Relaxed point defects in Sb4Se3S3 (Pmc21)

Each is one defect in a periodic cell, named by the atoms that it adds and removes. Nearby atoms may have rearranged, and its site needn't be the most stable one. Unless it was free, the lattice is the bulk crystal's, which may come from another functional.

Ni in place of one Sb atom (NiS18Sb23Se18, charge -3), loosely relaxed in r2SCAN+rVV10:
60
Lattice="0 11.4071 0 0 0 11.6107 11.7391 0 0" pbc="T T T"
Sb 7.865 0.906 0.017
Se 0.047 7.066 0.3
Se 3.885 7.068 0.286
Se 7.828 7.055 0.273
S 5.894 2.289 1.04
S 9.845 2.279 1.029
S 1.99 2.365 1.019
Sb 5.801 8.973 1.332
Sb 9.88 8.982 1.344
Sb 1.965 9.065 1.334
Se 3.935 10.86 2.12
Se 11.733 10.871 2.107
Se 7.837 10.849 2.18
S 1.951 5.06 3.084
S 5.892 5.103 3.063
S 9.771 5.107 3.06
Sb 0.037 3.277 3.721
Sb 3.85 3.27 3.723
Sb 7.818 3.415 3.688
S 0.029 7.874 3.987
S 3.925 7.862 3.981
S 7.851 7.91 4.007
Se 1.951 1.428 4.682
Se 5.866 1.434 4.807
Se 9.775 1.423 4.815
Sb 1.969 6.607 5.088
Sb 5.887 6.617 5.076
Sb 9.796 6.615 5.077
Sb 3.874 10.505 5.732
Sb 11.713 10.508 5.729
Sb 7.794 10.439 5.76
Se 3.917 4.372 6.103
Se 7.825 4.398 6.092
Se 11.72 4.374 6.103
S 1.921 9.241 6.808
S 5.81 9.222 6.831
S 9.761 9.23 6.836
Sb 5.826 2.428 7.257
Sb 9.79 2.431 7.257
Sb 1.938 2.612 7.373
Se 0 0.618 7.929
Se 3.885 0.622 7.931
Se 7.811 0.575 7.954
S 5.825 6.336 8.791
S 9.833 6.316 8.804
S 1.96 6.228 8.856
Ni 1.935 4.096 9.406
Sb 3.794 7.943 9.447
Sb 0.092 7.924 9.46
Sb 7.822 8.149 9.548
S 3.966 3.397 9.794
S 11.668 3.385 9.814
S 7.815 3.569 9.768
Se 1.969 10.037 10.537
Se 9.774 10.039 10.568
Se 5.898 10.058 10.569
Sb 5.799 4.798 10.805
Sb 9.813 4.772 10.828
Sb 3.919 1.148 11.538
Sb 0.086 1.155 11.504

Ni in place of one Sb atom (NiS18Sb23Se18, charge -2, atomic moments summing to 0.9 μB), loosely relaxed in r2SCAN+rVV10:
60
Lattice="0 11.4071 0 0 0 11.6107 11.7391 0 0" pbc="T T T"
Sb 7.852 0.944 0.034
S 1.981 2.627 0.45
Se 0.035 7.052 0.358
Se 3.894 7.064 0.356
Se 7.827 7.136 0.35
S 5.931 2.285 1.047
S 9.782 2.286 1.048
Sb 5.817 8.98 1.339
Sb 9.874 8.986 1.345
Sb 1.967 9.166 1.333
Se 0.03 10.98 2.076
Se 3.895 10.975 2.092
Se 7.844 10.83 2.165
S 1.956 5.075 3.071
S 5.858 5.095 3.066
S 9.796 5.094 3.073
Sb 0.003 3.338 3.696
Sb 3.91 3.332 3.692
Sb 7.819 3.362 3.715
S 0.024 7.883 4.002
S 3.93 7.879 3.993
S 7.841 7.868 4.009
Se 1.955 1.439 4.799
Se 5.877 1.417 4.764
Se 9.762 1.426 4.776
Sb 1.971 6.62 5.085
Sb 5.885 6.615 5.098
Sb 9.788 6.61 5.101
Sb 3.878 10.424 5.709
Sb 11.71 10.409 5.71
Sb 7.795 10.439 5.762
Se 3.898 4.335 6.104
Se 11.734 4.348 6.107
Se 7.827 4.388 6.108
S 1.917 9.198 6.821
S 5.814 9.195 6.834
S 9.751 9.189 6.84
Sb 5.827 2.422 7.207
Sb 9.793 2.418 7.215
Sb 1.933 2.466 7.274
Se 3.89 0.581 7.897
Se 7.814 0.565 7.939
Se 11.735 0.574 7.903
S 5.846 6.332 8.863
S 9.811 6.306 8.87
S 1.968 6.016 8.975
Sb 0.114 7.763 9.495
Sb 3.794 7.786 9.494
Sb 7.831 8.188 9.584
S 4.134 3.395 9.712
S 11.53 3.421 9.776
S 7.809 3.553 9.771
Ni 1.975 3.987 10.157
Se 5.846 9.997 10.552
Se 9.828 9.982 10.559
Se 1.972 10.115 10.552
Sb 5.85 4.731 10.869
Sb 9.767 4.723 10.896
Sb 3.983 1.089 11.443
Sb 11.719 1.113 11.417

Ni in place of one Sb atom (NiS18Sb23Se18, atomic moments summing to 0.9 μB), loosely relaxed in r2SCAN+rVV10:
60
Lattice="0 11.4071 0 0 0 11.6107 11.7391 0 0" pbc="T T T"
Se 0.012 7.06 0.28
Se 3.897 7.061 0.275
Se 7.82 7.075 0.283
S 1.991 2.273 0.927
S 5.895 2.266 1.027
S 9.821 2.263 1.031
Sb 1.963 9.048 1.33
Sb 5.871 9.032 1.356
Sb 9.801 9.019 1.35
Se 7.831 10.846 2.147
Se 3.926 10.878 2.076
Se 11.731 10.876 2.079
S 1.967 4.976 3.048
S 5.803 5.038 3.136
S 9.847 5.04 3.167
Sb 3.846 3.161 3.639
Sb 0.058 3.173 3.657
Sb 7.824 3.35 3.734
S 3.913 7.861 3.941
S 0.029 7.843 3.952
S 7.846 7.812 4.099
Se 1.962 1.301 4.535
Se 5.912 1.366 4.801
Se 9.749 1.393 4.793
Sb 1.97 6.619 5.022
Sb 5.852 6.573 5.103
Sb 9.805 6.59 5.128
Sb 0.024 10.434 5.7
Sb 3.859 10.447 5.682
Sb 7.816 10.511 5.855
Se 7.8 4.382 6.117
Se 0.29 3.986 6.171
Se 3.643 3.975 6.167
Ni 1.955 2.311 6.73
S 1.936 9.158 6.783
S 5.761 9.277 6.874
S 9.882 9.257 6.899
Sb 5.755 2.421 7.197
Sb 9.877 2.425 7.198
Se 0.322 0.847 7.723
Se 3.563 0.826 7.718
Se 7.834 0.574 7.999
S 1.948 6.34 8.771
S 5.862 6.343 8.824
S 9.772 6.335 8.836
Sb 3.899 8.06 9.476
Sb 7.808 8.076 9.491
Sb 11.71 8.051 9.474
S 3.908 3.551 9.746
S 7.801 3.546 9.796
S 11.685 3.545 9.764
Se 1.96 10.05 10.533
Se 5.875 10.015 10.553
Se 9.779 10.01 10.55
Sb 1.939 4.827 10.805
Sb 5.838 4.807 10.858
Sb 9.766 4.798 10.872
Sb 0.009 1.026 11.491
Sb 3.951 1.021 11.489
Sb 7.847 1.022 11.579

Ni in place of one Sb atom (NiS18Sb23Se18, charge +3), loosely relaxed in r2SCAN+rVV10:
60
Lattice="0 11.4071 0 0 0 11.6107 11.7391 0 0" pbc="T T T"
Sb 3.848 1.042 0.044
Sb 0.051 1.032 0.068
Se 7.812 6.621 0.082
Se 0.16 6.835 0.083
Se 3.705 6.794 0.059
S 9.762 2.238 1.007
S 5.877 2.252 1.002
Sb 1.964 8.841 1.328
S 1.966 1.866 1.462
Sb 5.901 9.041 1.469
Sb 9.74 9.063 1.469
Se 3.979 10.715 2.112
Se 11.675 10.713 2.145
Se 7.811 10.835 2.117
S 1.981 5.098 2.978
S 5.892 5.095 2.999
S 9.81 5.096 2.996
Sb 0.024 3.382 3.691
Sb 3.939 3.384 3.669
Sb 7.856 3.375 3.662
S 7.866 7.893 3.945
S 0.033 7.914 4.015
S 3.966 7.91 3.987
Se 1.977 1.411 4.781
Se 5.882 1.421 4.762
Se 9.82 1.426 4.777
Sb 1.995 6.582 5.013
Sb 5.899 6.61 5.024
Sb 9.818 6.601 5.021
Sb 7.83 10.419 5.74
Sb 3.917 10.44 5.818
Sb 0.003 10.452 5.845
Se 0.019 4.424 6.073
Se 3.929 4.409 6.058
Se 7.85 4.36 6.067
S 1.96 9.168 6.91
S 5.888 9.178 6.868
S 9.745 9.18 6.875
Sb 5.899 2.436 7.147
Sb 1.989 2.428 7.158
Sb 9.793 2.435 7.17
Se 7.837 0.616 7.895
Se 0.016 0.628 8.007
Se 3.934 0.624 7.976
S 5.8 6.31 8.632
S 9.835 6.337 8.628
S 1.918 6.411 8.858
Sb 3.858 8.099 9.34
Sb 7.811 8.08 9.336
Sb 0.032 8.144 9.365
S 7.824 3.525 9.77
S 2.869 3.609 10.131
S 0.813 3.634 10.317
Se 5.891 9.773 10.567
Se 9.731 9.826 10.575
Se 1.963 9.958 10.568
Sb 5.927 4.953 10.686
Sb 9.713 4.972 10.665
Ni 1.907 5.465 10.854
Sb 7.823 1.112 11.452

Ni in place of one Sb atom (NiS18Sb23Se18, charge +2, atomic moments summing to 0.7 μB), relaxed in r2SCAN+rVV10:
60
Lattice="0 11.4071 0 0 0 11.6107 11.7391 0 0" pbc="T T T"
Se 0.06 7.134 0.349
Se 7.813 7.115 0.331
Se 3.842 7.074 0.355
S 1.865 2.393 0.618
S 5.811 2.369 0.925
S 9.705 2.309 1.078
Sb 5.833 8.988 1.422
Sb 1.876 9.067 1.408
Sb 9.814 9.123 1.443
Se 7.777 10.893 1.961
Se 11.707 10.974 2.096
Se 3.901 10.938 2.155
S 1.965 5.1 2.953
S 5.889 5.108 3.007
S 9.804 5.104 3.035
Sb 3.96 3.374 3.598
Sb 7.864 3.339 3.704
Sb 0.008 3.392 3.659
S 0.015 7.916 3.961
S 3.956 7.926 3.966
S 7.85 7.898 3.987
Se 1.974 1.375 4.679
Se 5.884 1.442 4.736
Se 9.791 1.448 4.746
Sb 1.99 6.596 4.968
Sb 5.88 6.604 5.046
Sb 9.798 6.61 5.056
Sb 0.005 10.348 5.731
Sb 3.888 10.369 5.786
Sb 7.812 10.382 5.753
Se 3.898 4.362 5.99
Se 0.022 4.375 6.073
Se 7.834 4.396 6.091
S 1.93 9.143 6.863
S 5.853 9.156 6.877
S 9.75 9.152 6.858
Sb 1.939 2.374 7.065
Sb 5.884 2.415 7.141
Sb 9.806 2.415 7.162
Se 0.01 0.575 7.885
Se 3.91 0.602 7.93
Se 7.828 0.606 7.907
S 9.796 6.34 8.942
S 5.878 6.373 8.939
S 2.638 5.109 9.036
Sb 7.814 7.994 9.445
Sb 3.994 8.154 9.631
Sb 11.535 8.164 9.624
S 3.937 3.776 9.813
S 11.564 3.452 9.877
S 7.823 3.698 9.924
Ni 1.889 3.74 10.517
Se 5.801 9.946 10.533
Se 9.773 9.958 10.521
Se 1.967 10.149 10.624
Sb 9.83 4.799 11.054
Sb 5.941 5.053 11.14
Sb 11.566 1.085 11.399
Sb 3.822 0.766 11.501
Sb 7.752 1.29 11.472

V in place of one Sb atom (S18Sb23Se18V, charge +2), loosely relaxed in r2SCAN+rVV10:
60
Lattice="0 11.4071 0 0 0 11.6107 11.7391 0 0" pbc="T T T"
Se 0.002 7.022 0.277
Se 3.931 7.016 0.262
Se 7.816 7.015 0.267
S 2.012 2.266 1.032
S 5.912 2.276 1.008
S 9.813 2.259 1.045
Sb 1.975 9.033 1.322
Sb 5.884 9.002 1.329
Sb 9.799 9.026 1.324
Se 0.011 10.848 2.119
Se 7.831 10.845 2.11
Se 3.924 10.854 2.096
S 5.848 5.053 3.031
S 1.64 4.843 3.27
S 10.118 4.867 3.274
Sb 3.839 3.314 3.702
Sb 7.838 3.325 3.707
S 0.003 7.905 3.948
S 3.869 7.827 3.968
S 7.866 7.799 3.981
V 11.724 3.619 4.264
Se 10.023 1.716 4.639
Se 5.885 1.47 4.677
Se 1.689 1.684 4.653
Sb 5.863 6.452 5.081
Sb 1.925 6.719 5.12
Sb 9.812 6.719 5.132
Sb 3.909 10.304 5.555
Sb 7.807 10.315 5.587
Sb 11.717 10.361 5.628
Se 3.911 4.351 6.102
Se 7.807 4.37 6.104
Se 11.728 4.577 6.282
S 1.926 9.118 6.725
S 9.756 9.113 6.756
S 5.851 9.234 6.758
Sb 5.861 2.464 7.123
Sb 1.984 2.312 7.208
Sb 9.747 2.316 7.212
Se 3.879 0.523 7.76
Se 7.859 0.539 7.787
Se 11.734 0.501 7.855
S 5.872 6.327 8.747
S 1.954 6.312 8.814
S 9.777 6.311 8.828
Sb 3.897 8.048 9.488
Sb 7.823 8.041 9.491
Sb 11.73 8.025 9.494
S 3.866 3.491 9.714
S 7.832 3.484 9.723
S 11.719 3.48 9.803
Se 1.971 10.006 10.524
Se 5.873 9.989 10.536
Se 9.788 10.007 10.53
Sb 1.949 4.771 10.842
Sb 5.856 4.791 10.753
Sb 9.766 4.766 10.849
Sb 3.935 1.036 11.538
Sb 0.024 1.044 11.564
Sb 7.865 1.026 11.551

V in place of one Sb atom (S18Sb23Se18V, atomic moments summing to 1.8 μB), loosely relaxed in r2SCAN+rVV10:
60
Lattice="0 11.4071 0 0 0 11.6107 11.7391 0 0" pbc="T T T"
Se 7.818 7.039 0.282
Se 11.737 7.028 0.293
Se 3.93 7.056 0.288
S 5.905 2.244 0.994
S 9.819 2.234 1.039
S 2.001 2.251 1.021
Sb 1.976 9.017 1.362
Sb 5.886 9.014 1.36
Sb 9.805 9.02 1.36
Se 0.008 10.851 2.131
Se 3.916 10.859 2.096
Se 7.841 10.854 2.122
S 5.849 5.084 2.978
S 10.03 4.88 3.115
S 1.757 4.938 3.159
Sb 3.829 3.374 3.615
Sb 7.933 3.282 3.671
S 7.889 7.815 3.942
S 0.024 7.88 3.982
S 3.86 7.857 3.952
V 0.008 3.498 4.105
Se 1.758 1.61 4.603
Se 5.885 1.374 4.712
Se 9.934 1.645 4.714
Sb 5.881 6.526 4.978
Sb 9.828 6.564 5.025
Sb 1.945 6.579 5.09
Sb 3.879 10.323 5.622
Sb 11.695 10.326 5.723
Sb 7.812 10.405 5.688
Se 3.928 4.347 6.037
Se 7.79 4.37 6.043
Se 11.718 4.495 6.274
S 9.749 9.114 6.824
S 1.901 9.164 6.828
S 5.829 9.219 6.76
Sb 1.933 2.389 7.096
Sb 5.843 2.372 7.105
Sb 9.782 2.485 7.209
Se 3.848 0.553 7.791
Se 7.859 0.572 7.84
Se 11.715 0.591 7.866
S 1.962 6.32 8.84
S 5.867 6.326 8.792
S 9.773 6.308 8.85
Sb 0 8.034 9.503
Sb 7.832 8.033 9.488
Sb 3.899 8.054 9.495
S 3.869 3.518 9.745
S 7.814 3.516 9.762
S 11.721 3.512 9.839
Se 1.96 9.999 10.55
Se 5.877 10.009 10.559
Se 9.792 10.004 10.555
Sb 5.848 4.787 10.811
Sb 1.95 4.789 10.878
Sb 9.762 4.786 10.892
Sb 3.937 1.022 11.521
Sb 7.864 0.997 11.542
Sb 0.024 1.008 11.552

V in place of one Sb atom (S18Sb23Se18V, charge -2, atomic moments summing to 3 μB), relaxed in r2SCAN+rVV10:
60
Lattice="0 11.4071 0 0 0 11.6107 11.7391 0 0" pbc="T T T"
Sb 11.594 1.161 0.112
Se 11.608 6.95 0.246
Se 7.69 6.984 0.226
Se 3.784 6.985 0.261
S 5.838 2.165 1.015
S 9.51 2.195 1.016
Sb 5.729 8.947 1.337
Sb 9.644 8.944 1.336
Sb 1.84 8.995 1.355
S 1.157 2.639 1.49
Se 7.714 10.771 2.03
Se 3.793 10.809 2.072
Se 11.591 10.755 2.14
S 5.951 5.102 2.937
S 10.114 4.921 3.025
S 2.048 5.059 3.115
Sb 8.151 3.309 3.629
Sb 3.981 3.42 3.62
V 0.264 3.375 3.743
S 8.023 7.813 3.925
S 0.182 7.842 3.994
S 4.021 7.895 3.978
Se 10.089 1.612 4.629
Se 6.017 1.32 4.714
Se 2.016 1.538 4.725
Sb 6.037 6.552 4.942
Sb 9.98 6.482 4.999
Sb 2.139 6.596 5.093
Sb 7.952 10.429 5.712
Sb 4.034 10.466 5.696
Sb 0.109 10.388 5.766
Se 7.948 4.373 6.006
Se 4.091 4.343 6.05
Se 0.15 4.39 6.148
S 5.979 9.191 6.738
S 9.893 9.15 6.84
S 2.04 9.21 6.853
Sb 6.06 2.298 7.119
Sb 2.096 2.499 7.136
Sb 10.029 2.597 7.097
Se 8.028 0.566 7.847
Se 4.042 0.563 7.888
Se 0.11 0.652 7.86
S 5.738 6.253 8.797
S 9.633 6.262 8.808
S 1.849 6.249 8.851
Sb 3.692 8.003 9.472
Sb 7.635 8.042 9.451
Sb 11.575 8.007 9.463
S 7.681 3.458 9.748
S 11.602 3.496 9.81
S 3.766 3.462 9.863
Se 1.816 9.913 10.522
Se 5.731 9.925 10.534
Se 9.673 9.913 10.519
Sb 5.736 4.765 10.825
Sb 9.622 4.782 10.838
Sb 1.758 4.786 10.956
Sb 7.692 0.958 11.439
Sb 3.876 1.093 11.545

V in place of one Sb atom (S18Sb23Se18V, charge -4, atomic moments summing to 2 μB), loosely relaxed in r2SCAN+rVV10:
60
Lattice="0 11.4071 0 0 0 11.6107 11.7391 0 0" pbc="T T T"
Se 3.859 6.744 0.144
Se 0.182 6.72 0.182
Se 7.846 6.922 0.318
S 9.792 2.322 1.136
S 2.419 3.324 1.079
S 6.11 2.394 1.196
Sb 5.878 9.104 1.405
Sb 9.858 9.117 1.434
Sb 2 9.094 1.494
Se 0.084 10.874 2.041
Se 3.886 10.86 2.09
Se 7.857 10.783 2.165
S 5.804 5.103 3.064
S 9.784 5.104 3.092
S 1.908 5.22 3.242
Sb 7.663 3.227 3.491
Sb 3.759 3.463 3.582
Sb 11.635 3.41 3.679
S 7.829 7.784 4.049
S 0.012 7.795 4.115
S 3.935 7.803 4.156
Se 5.838 1.417 4.714
Se 9.777 1.407 4.742
Se 1.919 1.292 4.781
Sb 5.882 6.501 5.206
Sb 9.78 6.561 5.173
Sb 1.946 6.611 5.354
Sb 11.655 10.437 5.521
Sb 3.869 10.34 5.645
Sb 7.772 10.298 5.717
Se 7.816 4.283 6.049
Se 11.713 4.315 6.129
Se 3.88 4.359 6.151
S 9.715 9.161 6.827
S 1.877 9.255 6.763
S 5.837 9.12 6.866
Sb 5.851 2.447 7.115
Sb 1.929 2.252 7.229
Sb 9.687 2.382 7.187
Se 3.939 0.513 7.875
Se 7.789 0.535 7.872
Se 11.691 0.462 7.877
S 1.989 6.313 8.746
S 5.924 6.208 8.803
S 9.815 6.184 8.86
Sb 3.963 7.936 9.433
Sb 0.116 7.91 9.459
Sb 7.918 8.029 9.582
S 3.842 3.594 9.696
S 7.879 3.434 9.804
S 0.184 3.593 9.878
Se 1.999 9.773 10.575
Se 5.89 9.859 10.555
Se 9.829 9.864 10.584
Sb 0.444 1.256 10.779
V 2.056 4.979 10.82
Sb 5.869 4.817 10.903
Sb 9.887 4.788 10.98
Sb 3.334 1.615 11.182
Sb 7.919 1.371 11.538

V in place of one Sb atom (S18Sb23Se18V, charge -3, atomic moments summing to 2.5 μB), loosely relaxed in r2SCAN+rVV10:
60
Lattice="0 11.4071 0 0 0 11.6107 11.7391 0 0" pbc="T T T"
Se 0.117 6.674 0.15
Se 3.797 6.721 0.158
Se 7.803 6.88 0.294
S 9.968 2.179 1.045
S 6.182 2.378 1.173
S 2.317 3.324 1.183
Sb 1.987 9.042 1.39
Sb 9.777 9.044 1.351
Sb 5.823 9.066 1.372
Se 0.077 10.874 1.904
Se 3.853 10.8 2.079
Se 7.825 10.751 2.078
S 5.853 5.149 3.077
S 9.826 5.144 3.059
S 1.921 5.263 3.273
Sb 7.696 3.309 3.625
Sb 3.786 3.501 3.624
Sb 11.702 3.434 3.684
S 7.861 7.846 4.049
S 0.059 7.906 4.126
S 3.939 7.852 4.175
Se 1.976 1.401 4.737
Se 5.868 1.452 4.736
Se 9.802 1.442 4.752
Sb 9.801 6.589 5.123
Sb 5.902 6.554 5.203
Sb 1.986 6.633 5.377
Sb 11.695 10.375 5.645
Sb 3.908 10.381 5.682
Sb 7.803 10.362 5.707
Se 11.729 4.349 6.136
Se 7.835 4.352 6.084
Se 3.918 4.414 6.172
S 5.863 9.174 6.86
S 9.743 9.193 6.857
S 1.916 9.281 6.854
Sb 1.974 2.38 7.172
Sb 5.891 2.424 7.175
Sb 9.762 2.422 7.184
Se 3.951 0.569 7.876
Se 7.828 0.557 7.866
Se 11.731 0.566 7.861
S 5.885 6.126 8.799
S 9.764 6.122 8.779
S 1.935 6.215 8.759
Sb 0.048 7.842 9.409
Sb 3.892 7.835 9.419
Sb 7.808 7.96 9.542
S 7.806 3.38 9.778
S 3.734 3.466 9.778
S 0.119 3.477 9.9
Se 1.943 9.705 10.482
Se 5.851 9.82 10.523
Se 9.748 9.814 10.52
V 1.972 4.899 10.846
Sb 5.851 4.699 10.914
Sb 9.897 4.782 10.889
Sb 0.06 1.104 11.049
Sb 3.137 1.563 11.33
Sb 7.918 1.314 11.493

V in place of one Sb atom (S18Sb23Se18V, charge -1, atomic moments summing to 2.5 μB), loosely relaxed in r2SCAN+rVV10:
60
Lattice="0 11.4071 0 0 0 11.6107 11.7391 0 0" pbc="T T T"
Se 0.095 6.68 0.181
Se 3.783 6.759 0.19
Se 7.821 7.112 0.32
S 1.956 2.663 0.9
S 5.883 2.193 1.064
S 9.764 2.184 1.056
Sb 5.829 9.065 1.332
Sb 9.766 9.119 1.348
Sb 1.941 9.131 1.38
Se 7.795 10.822 2.074
Se 0.051 10.939 2.067
Se 3.824 10.909 2.054
S 1.985 5.129 3.114
S 5.892 5.101 3.058
S 9.811 5.095 3.064
Sb 0.043 3.382 3.709
Sb 3.938 3.392 3.71
Sb 7.861 3.357 3.705
S 0.045 7.876 4.042
S 3.961 7.876 4.039
S 7.872 7.872 3.997
Se 1.978 1.428 4.781
Se 5.884 1.413 4.755
Se 9.808 1.434 4.761
Sb 5.91 6.606 5.1
Sb 9.814 6.612 5.102
Sb 1.997 6.612 5.164
Sb 3.915 10.387 5.713
Sb 7.822 10.365 5.703
Sb 11.726 10.375 5.719
Se 7.846 4.345 6.097
Se 0.014 4.36 6.118
Se 3.937 4.363 6.121
S 1.937 9.2 6.847
S 5.86 9.167 6.834
S 9.758 9.16 6.84
Sb 1.971 2.396 7.205
Sb 5.9 2.385 7.191
Sb 9.79 2.395 7.202
Se 7.841 0.533 7.882
Se 0.008 0.562 7.904
Se 3.93 0.559 7.905
S 1.941 6.203 8.802
S 9.693 6.22 8.81
S 5.915 6.252 8.814
Sb 0.043 7.839 9.456
Sb 3.802 7.882 9.453
Sb 7.797 8.114 9.535
S 7.767 3.365 9.786
S 3.907 3.524 9.863
S 11.707 3.503 9.878
Se 1.918 9.839 10.5
Se 5.801 9.976 10.527
Se 9.819 10 10.539
V 1.931 4.764 10.837
Sb 5.844 4.812 10.861
Sb 9.793 4.809 10.872
Sb 7.815 1.107 11.396
Sb 0.014 1.277 11.437
Sb 3.877 1.329 11.423

V in place of one Sb atom (S18Sb23Se18V, charge +1, atomic moments summing to 1 μB), loosely relaxed in r2SCAN+rVV10:
60
Lattice="0 11.4071 0 0 0 11.6107 11.7391 0 0" pbc="T T T"
Se 0.001 7.025 0.28
Se 3.935 7.034 0.272
Se 7.816 7.028 0.275
S 2.015 2.257 1.026
S 5.907 2.266 0.996
S 9.814 2.254 1.043
Sb 1.977 9.03 1.332
Sb 5.886 9.011 1.34
Sb 9.802 9.026 1.334
Se 0.013 10.849 2.12
Se 3.921 10.857 2.088
Se 7.838 10.851 2.108
S 5.853 5.08 3.001
S 1.67 4.864 3.22
S 10.066 4.882 3.228
Sb 3.801 3.337 3.656
Sb 7.903 3.338 3.662
S 3.872 7.846 3.951
S 7.864 7.828 3.968
S 0.004 7.899 3.961
V 11.731 3.572 4.294
Se 5.879 1.394 4.702
Se 1.728 1.654 4.658
Se 9.986 1.671 4.654
Sb 5.864 6.47 5.031
Sb 1.935 6.672 5.081
Sb 9.799 6.659 5.084
Sb 3.901 10.338 5.58
Sb 7.811 10.347 5.609
Sb 11.714 10.345 5.669
Se 3.922 4.34 6.07
Se 7.794 4.35 6.073
Se 11.727 4.587 6.319
S 1.921 9.117 6.752
S 9.759 9.119 6.781
S 5.845 9.241 6.753
Sb 5.856 2.415 7.093
Sb 1.981 2.328 7.188
Sb 9.745 2.327 7.197
Se 3.862 0.522 7.79
Se 7.866 0.538 7.814
Se 11.731 0.523 7.874
S 1.957 6.314 8.828
S 5.872 6.329 8.764
S 9.776 6.311 8.837
Sb 7.828 8.039 9.49
Sb 11.731 8.031 9.495
Sb 3.895 8.05 9.49
S 3.867 3.505 9.732
S 7.831 3.498 9.741
S 11.719 3.495 9.828
Se 1.966 10.005 10.529
Se 5.876 9.993 10.54
Se 9.791 10.007 10.536
Sb 5.858 4.79 10.774
Sb 1.948 4.784 10.864
Sb 9.764 4.782 10.871
Sb 3.939 1.035 11.52
Sb 7.864 1.027 11.543
Sb 0.026 1.036 11.561
